Relaxed structures: amorphous Ga20Ge18S50Se12

A learned potential made each cell by melting and quenching, and DFT then relaxed it at 0 K.

A cell of the glass, with its volume free (Ga20Ge18S50Se12), relaxed in r2SCAN+rVV10:
100
Lattice="13.9013 0 0 0 13.9013 0 0 0 13.9013" pbc="T T T"
S 2.589 13.186 0.06
Ge 3.594 8.897 0.388
S 1.447 9.561 0.525
Ge 0.676 7.497 0.706
Se 12.678 3.921 0.751
Ge 3.397 5.406 0.777
Ge 11.442 6.062 0.753
S 6.157 11.955 1.224
S 9.691 9.542 1.272
Ga 6.095 7.084 1.677
S 12.637 7.7 1.683
Ge 9.315 0.004 1.856
Ga 6.135 0.103 1.894
S 5.213 4.971 1.92
S 7.744 1.58 2.032
Ga 13.058 13.15 1.959
S 1.748 6.153 2.101
Ge 2.513 13.355 2.222
Se 11.384 1.153 2.276
S 4.68 8.782 2.265
S 9.922 5.814 2.369
S 4.19 1.063 2.63
Ge 9.473 7.971 2.825
S 0.769 0.585 2.857
Ge 10.617 10.688 3.008
S 12.708 11.306 3.223
S 2.821 11.414 3.2
Se 9.009 12.363 3.616
S 7.434 7.851 3.724
S 13.116 3.331 4.383
S 10.574 9.003 4.498
Ge 11.542 1.821 4.689
S 4.25 3.396 4.843
Ge 4.613 1.216 4.937
S 9.482 2.535 4.987
Ga 3.352 12.016 5.271
S 6.688 0.589 5.378
S 7.168 4.967 5.583
S 12.052 13.803 5.741
S 5.399 10.923 5.77
Ga 8.087 7.165 5.884
S 2.984 0.219 5.967
Ga 13.81 3.939 6.443
Ga 9.168 4.169 6.508
S 0.311 6.176 6.52
S 10.163 6.29 6.481
Ge 5.283 4.265 6.604
Se 4.15 6.408 6.746
Ga 6.548 12.697 6.764
S 2.24 10.74 6.925
S 8.727 11.954 7.293
Ga 12.983 0.749 7.544
S 1.83 3.265 7.485
S 7.064 8.403 7.451
Ge 2.025 5.445 7.691
Ga 4.343 10.682 7.84
Se 12.901 10.704 7.836
Se 12.056 2.923 7.908
Ga 8.338 9.965 8.439
Se 5.267 2.948 8.479
S 5.009 12.845 8.504
S 0.868 0.121 8.639
Ge 0.927 11.781 8.555
S 9.012 3.891 8.742
Ge 9.719 6.339 8.983
Ga 4.545 6.909 9.176
S 12.216 6.133 9.546
S 10.069 9.105 9.536
S 4.598 9.226 9.514
Ga 9.096 12.773 9.523
S 7.811 0.671 9.749
Ga 6.937 4.044 9.84
Se 2.4 6.125 9.893
Ga 11.84 10.459 9.959
Ga 12.194 3.931 10.161
S 6.446 6.285 10.226
Se 11.335 12.925 10.359
Ge 6.347 13.027 10.365
S 7.665 11.166 10.539
S 2.029 11.659 10.462
Ge 2.582 9.459 11.033
S 13.898 2.892 11.389
S 10.481 3.181 11.388
S 13.027 9.443 11.547
Ga 12.322 7.32 11.568
S 5.082 13.82 11.924
Se 7.185 3.265 12.013
S 0.493 6.565 12.525
Ge 5.988 5.343 12.608
S 4.458 10.148 12.61
Ge 11.982 2.258 12.698
S 10.539 6.596 12.739
Ga 11.379 13.583 12.835
Ga 0.634 4.337 13.096
S 3.714 7.008 13.119
Ga 4.601 12.263 13.51
S 2.679 3.601 13.625
Se 13.209 12.427 13.611
S 9.302 13.231 13.643
Se 7.429 7.162 13.7

A cell of the glass, with its volume free (Ga20Ge18S50Se12), relaxed in r2SCAN+rVV10:
100
Lattice="13.6517 0 0 0 13.6517 0 0 0 13.6517" pbc="T T T"
S 1.383 8.865 0.085
Ga 9.722 12.632 0.056
Ga 3.387 7.789 0.229
S 10.855 0.993 0.376
Ga 9.245 2.652 0.5
S 1.028 12.984 0.492
S 7.347 9.821 0.755
Se 3.206 5.609 1.107
Ge 5.368 10.87 1.095
S 10.223 4.429 1.327
S 7.228 2.094 1.512
S 6.856 6.315 1.738
Ga 7.278 13.47 1.71
S 13.484 5.741 1.793
S 4.368 9.105 2.182
S 0.379 2.49 2.268
Ge 6.564 8.388 2.261
S 9.222 12.341 2.354
Ge 0.855 0.324 2.477
Ga 10.841 0.298 2.577
S 5.499 12.483 2.606
Ga 4.906 5.62 2.68
Se 10.19 7.589 2.801
S 12.672 12.706 3.124
Ge 12.412 6.913 3.314
S 4.775 3.462 3.608
S 0.032 8.708 3.606
Ga 6.983 2.792 3.745
S 10.584 2.193 3.786
S 2.296 13.158 3.867
Ga 12.892 2.986 4.155
S 8.243 4.585 4.164
S 7.297 9.113 4.333
S 4.388 6.74 4.744
S 7.407 0.906 4.964
Se 12.199 5.173 5.001
Ga 9.296 7.83 4.953
Ga 12.882 13.091 5.425
Ge 2.565 1.318 5.494
Ge 9.46 1.405 5.628
Ga 13.069 9.488 5.606
Ga 4.521 4.598 5.659
Ga 5.507 8.516 5.697
S 4.011 10.268 5.895
S 10.584 13.105 5.913
Se 0 1.652 6.003
S 10.821 9.223 6.12
S 2.371 4.17 6.17
Ge 8.034 4.58 6.338
S 0.159 11.382 6.507
S 0.719 7.695 6.716
S 8.707 6.667 6.831
Se 7.75 11.247 6.87
S 6.042 3.975 7.154
Ga 10.058 11.142 7.184
Se 9.588 2.98 7.363
Ge 12.392 6.487 7.53
S 2.922 13.629 7.507
S 5.735 8.26 8.048
Ge 4.17 9.954 8.042
Ga 2.071 4.626 8.302
S 13.451 4.534 8.615
Ga 7.158 10.098 8.799
Ge 1.292 7.908 8.886
S 13.278 0.693 9.048
S 11.363 11.137 8.985
Ge 1.84 0.78 9.21
S 7.892 5.225 9.415
Se 3.053 6.468 9.376
Se 2.218 10.043 9.417
S 5.249 11.334 9.491
S 12.933 7.803 9.847
S 8.925 13.388 9.823
S 2.602 2.879 9.921
S 5.66 1.183 10.197
Ge 9.596 6.596 10.262
Ge 9.793 11.435 10.493
Ga 13.153 5.629 10.658
S 8.334 9.719 10.651
Ge 12.102 1.389 10.859
S 2.247 13.133 10.977
S 11.124 4.704 11.122
Ga 7.546 0.698 11.32
Ga 4.366 10.126 11.334
Ge 4.406 2.539 11.376
Ge 7.431 4.571 11.436
S 8.67 2.693 11.885
Se 4.9 7.993 12.015
S 5.307 4.465 12.096
S 0.011 2.283 12.271
S 1.012 5.553 12.286
S 8.392 6.374 12.415
Se 11.148 11.334 12.421
Ge 1.637 0.85 12.633
Se 4.133 11.776 12.997
S 7.528 12.863 13.076
Ga 10.548 5.659 13.164
Se 11.549 7.824 13.174
S 3.472 1.96 13.316
Ge 0.083 7.064 13.643

A cell of the glass, with its volume free (Ga20Ge18S50Se12), relaxed in r2SCAN+rVV10:
100
Lattice="13.4976 0 0 0 13.4976 0 0 0 13.4976" pbc="T T T"
Ga 6.623 8.138 0.295
S 8.474 6.711 0.375
S 5.756 12.742 0.471
Ge 1.878 3.456 0.553
S 4.956 6.67 0.864
Se 13.297 2.327 1.018
Ga 6.772 5.168 1.032
Ge 3.921 11.697 1.142
Se 12.1 5.81 1.176
Ga 12.06 9.493 1.172
S 0.754 8.95 1.332
S 11.796 11.943 1.273
Se 2.095 13.351 1.279
Ge 0.646 6.762 1.648
S 8.596 1.195 1.819
Ge 8.86 9.92 1.957
S 6.912 9.073 2.327
Ga 6.912 13.156 2.348
S 3.246 3.341 2.382
Ga 10.216 13.161 2.553
S 10.586 8.817 2.717
Ga 13.468 12.741 2.654
S 4.043 10.414 2.988
Ga 3.188 1.112 3.051
S 6.734 4.097 3.09
Ge 12.337 2.902 3.166
S 10.432 4.043 3.161
S 1.99 6.613 3.367
S 8.559 11.752 3.377
Ga 8.62 2.796 3.591
S 11.895 0.666 3.814
S 5.242 0.302 3.92
Ga 2.113 4.475 4.11
Se 0.475 10.977 4.113
Se 5.029 7.168 4.438
S 1.704 1.019 4.736
S 0.01 3.872 4.736
Ge 4.292 11.792 4.788
Ga 5.787 4.995 5.059
Se 8.41 8.013 5.343
Ge 1.905 12.387 5.267
S 8.083 1.78 5.504
S 3.866 3.662 5.478
Se 12.343 7.18 5.649
S 2.688 9.415 5.929
S 5.991 11.177 6.328
Ge 3.828 7.564 6.399
Ga 10.51 8.438 6.409
Se 11.101 10.716 6.48
S 2.117 6.188 6.905
Ga 6.894 8.773 6.901
S 6.961 5.073 6.953
Ge 8.266 3.294 7.158
S 4.428 0.518 7.281
S 10.404 3.794 7.402
S 1.117 12.314 7.366
Ga 2.801 4.05 7.534
S 1.132 2.572 7.703
Ga 0.038 7.302 7.687
S 9.121 13.309 7.821
Ga 2.313 0.719 8.021
Ga 1.996 10.14 7.962
S 5.214 7.829 8.078
Ga 9.682 11.18 8.23
Ge 5.173 12.201 8.294
S 10.435 7.578 8.761
S 7.784 9.88 8.787
S 7.25 2.572 9.038
Ga 10.913 5.271 9.027
S 12.126 0.756 9.085
Se 13.263 5.444 9.137
S 0.46 9.055 9.051
S 3.675 10.885 9.434
Se 4.104 4.013 9.536
Ge 8.072 0.586 9.568
Ge 8.691 8.194 10.021
S 6.349 12.696 10.101
S 10.879 10.99 10.23
S 7.282 6.542 10.324
S 2.359 0.482 10.358
Ge 0.1 1.028 10.669
Ge 2.652 2.725 10.819
Ga 11.041 13.234 10.845
S 3.131 7.655 11.063
S 0.511 3.161 11.276
S 10.54 4.891 11.325
S 9.112 0.645 11.531
Ge 4.137 9.511 11.514
Ge 9.877 9.617 11.751
Ga 8.385 5.381 11.95
Ge 12.451 6.24 12.117
Se 6.371 9.763 12.055
Ge 4.141 5.818 12.236
S 12.829 13.298 12.287
S 11.785 8.765 12.487
Se 7.009 3.63 12.763
S 3.535 2.54 12.861
S 2.869 10.712 12.92
S 1.825 5.587 13.331
S 8.978 10.904 13.39

A cell of the glass, with its volume free (Ga20Ge18S50Se12), relaxed in r2SCAN+rVV10:
100
Lattice="13.7674 0 0 0 13.7674 0 0 0 13.7674" pbc="T T T"
S 9.573 13.545 0.077
Ga 0.033 11.691 0.348
S 7.787 7.236 0.408
S 11.42 6.525 0.464
Ga 9.712 1.865 0.747
S 4.675 5.008 0.746
S 13.109 13.742 0.925
S 11.601 2.894 1.174
Ge 3.09 3.449 1.356
Se 7.748 2.984 1.495
Ge 4.355 7.099 1.47
Ga 6.006 1.122 1.582
S 7.227 10.468 1.646
S 3.643 10.951 1.689
S 1.07 4.166 1.971
S 2.233 7.344 1.998
S 13.695 10.196 2.184
S 10.401 9.12 2.269
Ga 2.142 9.552 2.451
Ga 8.137 8.414 2.637
Se 4.045 1.866 2.756
Ge 11.297 6.981 2.923
Ga 5.279 10.215 2.981
S 5.666 7.839 3.176
S 7.005 0.051 3.343
S 8.991 6.287 3.515
Ge 8.077 1.928 3.729
Ga 1.67 4.975 3.961
Se 10.232 1.27 4.348
S 1.42 12.989 4.348
S 3.871 5.09 4.441
Ga 10.444 9.898 4.444
Ge 0.112 11.214 4.381
S 11.465 11.969 4.38
S 1.888 9.638 4.766
S 7.125 3.506 4.924
S 8.164 9.415 4.902
S 5.317 11.351 4.881
Ga 3.123 11.605 5.133
S 0.556 6.58 5.213
Ge 9.072 7.4 5.495
S 1.048 3.228 5.586
S 11.482 4.496 5.668
Se 11.22 8.196 5.976
Ge 2.889 7.225 6.133
Ga 3.255 3.747 6.15
Ga 10.942 2.37 6.353
Ge 13.499 4.864 6.445
S 4.035 1.622 6.478
Ga 6.351 2.084 6.457
S 13.159 10.669 6.589
Ga 11.735 12.518 6.71
S 7.915 6.227 6.965
S 7.393 0.23 7.113
Se 12.822 0.884 7.11
S 5.251 8.596 7.132
Se 3.137 11.835 7.584
S 3.426 5.394 7.742
Ga 1.137 10.584 7.985
Ge 7.026 7.877 8.196
S 1.835 8.414 8.233
S 10.04 2.516 8.494
S 10.454 12.36 8.538
Se 6.284 3.38 8.582
S 13.427 5.16 8.619
Ga 3.797 9.614 8.554
S 8.418 9.593 8.593
Ga 4.435 1.811 8.777
Ga 7.935 1.536 8.855
Ga 11.285 0.621 9.12
Ga 1.8 4.881 9.251
Se 2.255 2.503 9.744
S 0.485 11.623 9.926
Se 4.65 13.646 10.121
S 6.739 7.146 10.296
Ge 8.198 8.807 10.65
Ge 12.485 10.07 10.624
S 3.933 10.102 10.749
S 8.147 0.982 11.031
Se 12.253 1.121 11.261
Se 2.778 5.733 11.346
S 10.184 8.126 11.383
Ge 1.836 10.458 11.394
Ge 6.018 0.974 11.684
Ge 3.34 3.39 11.718
S 0.421 8.765 11.742
S 13.279 4.511 11.847
S 5.546 3.206 11.905
S 7.416 10.422 11.971
Se 9.363 4.484 12.09
S 11.939 11.174 12.77
Ge 9.607 6.638 12.93
Ge 0.692 6.024 12.987
S 1.984 11.903 13.018
Ge 11.656 13.445 13.035
Ga 11.511 4.3 13.226
S 2.317 2.327 13.322
S 4.671 8.335 13.363
S 5.802 13.563 13.542
Ge 6.683 9.194 13.644

A cell of the glass, with its volume free (Ga20Ge18S50Se12), relaxed in r2SCAN+rVV10:
100
Lattice="13.5361 0 0 0 13.5361 0 0 0 13.5361" pbc="T T T"
Se 0.419 0.443 0.04
S 9.058 5.132 0.023
Ga 11.502 13.399 0.004
S 9.634 8.526 0.098
S 1.697 10.57 0.064
Se 1.586 4.345 0.474
S 11.446 11.168 0.502
S 7.846 11.605 0.575
S 4.156 12.517 0.569
S 5.512 4.926 0.786
S 12.891 7.637 0.875
Se 6.841 1.587 1.273
Ge 6.2 12.868 1.351
S 5.753 9.056 1.474
Ga 11.726 3.198 1.958
S 11.066 0.825 2.077
Ga 5.548 6.972 2.286
Ge 13.302 0.798 2.534
S 0.225 2.853 2.987
S 7.547 6.284 3.317
Ge 6.272 10.096 3.373
Se 10.354 4.226 3.506
S 5.906 12.28 3.494
S 4.076 6.036 3.675
S 8.599 10.06 3.684
S 0.325 12.736 3.859
S 11.052 7.629 4.144
Se 3.3 1.702 4.159
S 6.452 3.412 4.441
Ga 8.798 7.807 4.448
Se 0.415 9.418 4.521
S 0.582 5.677 4.823
Ga 11.807 5.458 4.929
S 8.916 0.147 5.016
Ge 5.899 5.584 4.959
S 5.349 8.947 4.983
Ga 2.127 13.435 5.134
S 3.299 11.546 5.34
Ge 8.954 11.498 5.537
Ga 11.86 9.197 5.617
Ge 4.902 2.518 5.722
S 11.041 11.211 6.123
Ge 1.859 10.125 6.236
Ge 1.661 3.743 6.268
S 8.818 3.185 6.7
Ga 0.914 7.011 6.677
S 8.461 7.65 6.694
S 3.922 4.21 6.823
S 2.847 8.193 6.789
Ga 6.707 9.19 6.777
Ge 8.165 1.086 6.933
S 12.411 1.962 6.936
S 11.166 5.464 7.12
S 7.414 11.277 7.067
Se 5.803 0.983 7.306
Ge 6.818 5.997 7.423
S 2.024 0.721 7.607
Ge 10.836 3.364 7.64
Se 12.729 8.313 7.763
S 0.865 11.034 8.072
S 1.04 5.255 8.169
S 4.536 11.383 8.405
S 5.937 8.086 8.603
Ge 2.563 12.305 8.733
S 9.021 13.457 8.685
Ga 0.013 1.24 8.758
Ga 4.269 9.398 9.452
Ga 2.107 6.235 9.927
Ge 10.493 0.935 10.034
Se 10.673 3.279 10.001
S 12.402 13.321 10.034
Se 9.977 6.776 10.064
Ga 12.161 7.627 10.083
S 2.225 8.565 10.101
Ge 3.345 2.271 10.357
S 0.93 2.777 10.547
Se 4.031 4.986 10.502
S 8.959 10.874 10.661
S 2.499 12.948 10.87
Se 12.49 9.781 11.048
S 6.238 13.444 11.131
S 6.9 3.289 11.227
S 0.128 6.073 11.185
S 6.912 6.915 11.643
S 4.925 9.929 11.672
Ga 4.439 12.18 11.897
Ga 8.088 12.379 12.029
S 9.75 0.647 12.209
Ge 9.085 6.962 12.238
Ga 10.347 10.09 12.192
Ga 2.857 9.173 12.313
Ga 6.026 1.723 12.598
S 3.739 2.19 12.709
Ge 0.219 2.723 12.721
Ge 7.048 4.956 12.654
Ga 3.753 4.58 12.849
S 11.792 3.574 13.2
Ge 0.866 6.572 13.279
S 2.997 7.188 13.446
Ga 13.225 9.695 13.376

A cell of the glass, with its volume free (Ga20Ge18S50Se12), relaxed in r2SCAN+rVV10:
100
Lattice="13.5659 0 0 0 13.5659 0 0 0 13.5659" pbc="T T T"
S 6.485 6.44 0.011
Se 4.174 9.304 0.044
Ge 9.676 10.304 0.338
S 2.529 13.202 0.422
S 9.483 13.472 0.576
Ga 2.915 4.033 0.916
Ge 0.586 12.177 0.917
Ga 6.375 4.474 1.067
Ge 1.408 1.442 1.187
S 8.358 3.381 1.507
S 7.914 9.277 1.459
S 3.117 6.161 1.618
S 13.123 7.032 1.571
Ga 11.135 5.742 1.828
S 13.178 0.372 1.921
S 1.254 10.352 1.93
S 10.963 10.154 2.323
Ga 12.991 9.145 2.424
S 5.677 0.607 2.606
S 11.768 3.771 2.726
S 2.498 2.654 2.783
S 5.097 10.751 3.136
Ga 7.11 2.359 3.158
Se 5.578 4.223 3.284
S 8.564 12.056 3.487
S 10.193 6.633 3.785
Ge 6.43 12.368 3.871
Ga 3.956 1.31 4.092
Se 2.349 13.135 4.343
Ge 10.261 9.075 4.41
Ga 11.568 4.927 4.608
S 11.606 0.489 4.813
Ge 6.214 6.536 4.836
Se 12.799 9.449 4.876
S 8.288 1.943 5.046
S 3.9 7.501 4.957
Ga 4.928 9.593 5.043
Ga 9.474 13.444 5.063
S 0.179 5.734 5.169
S 6.978 8.886 5.726
S 4.662 2.493 5.859
S 5.883 12.684 5.965
S 0.682 2.288 6.226
Ga 6.473 1.278 6.328
Ga 13.11 7.605 6.343
Ga 12.017 1.84 6.513
S 10.752 3.853 6.516
S 3.374 10.45 6.584
Ge 2.652 12.667 6.579
Ge 0.927 4.366 6.88
Se 9.124 12.079 6.999
Se 6.991 5.41 7.117
S 0.473 12.038 7.134
S 3.026 4.956 7.197
Ga 3.179 7.208 7.153
Se 11.088 7.346 7.529
Ga 6.842 7.816 7.775
S 1.139 8.042 7.986
S 3.609 0.224 8.153
Ge 11.46 5.168 8.294
S 7.439 1.663 8.429
Ga 0.913 10.273 8.586
Ga 9.426 0.051 8.663
S 11.471 1.123 8.746
S 8.635 8.806 8.74
Ga 4.322 10.248 8.69
S 4.737 7.971 8.76
S 13.547 4.722 8.855
Ge 6.482 3.707 9.004
Ga 13.156 13.068 9.094
Se 6.027 11.761 9.217
S 4.42 3.038 9.647
S 12.422 10.778 9.572
Se 9.877 4.711 9.955
Ge 7.66 10.319 10.014
S 2.568 10.762 10.067
Ge 3.09 13.183 10.412
Se 0.868 0.613 10.634
Se 9.309 12.041 10.707
S 6.93 4.886 10.875
Ge 4.827 4.311 11.424
Se 3.299 6.077 11.518
S 7.372 8.874 11.655
S 13.086 5.497 11.804
Ge 12.721 10.156 11.774
S 7.563 1.578 11.853
Ge 11.073 4.683 12.084
S 0.897 8.86 12.058
S 11.056 8.724 12.264
Ge 8.022 13.118 12.554
S 11.285 2.588 12.692
Ga 12.884 7.435 12.882
S 12.52 12.013 12.947
S 6.131 12.059 13.082
S 1.186 3.118 13.348
Ga 9.224 2.044 13.378
S 4.837 3.152 13.4
Ge 6.473 9.864 13.439
S 9.878 5.93 13.505
Ge 4.32 6.956 13.512
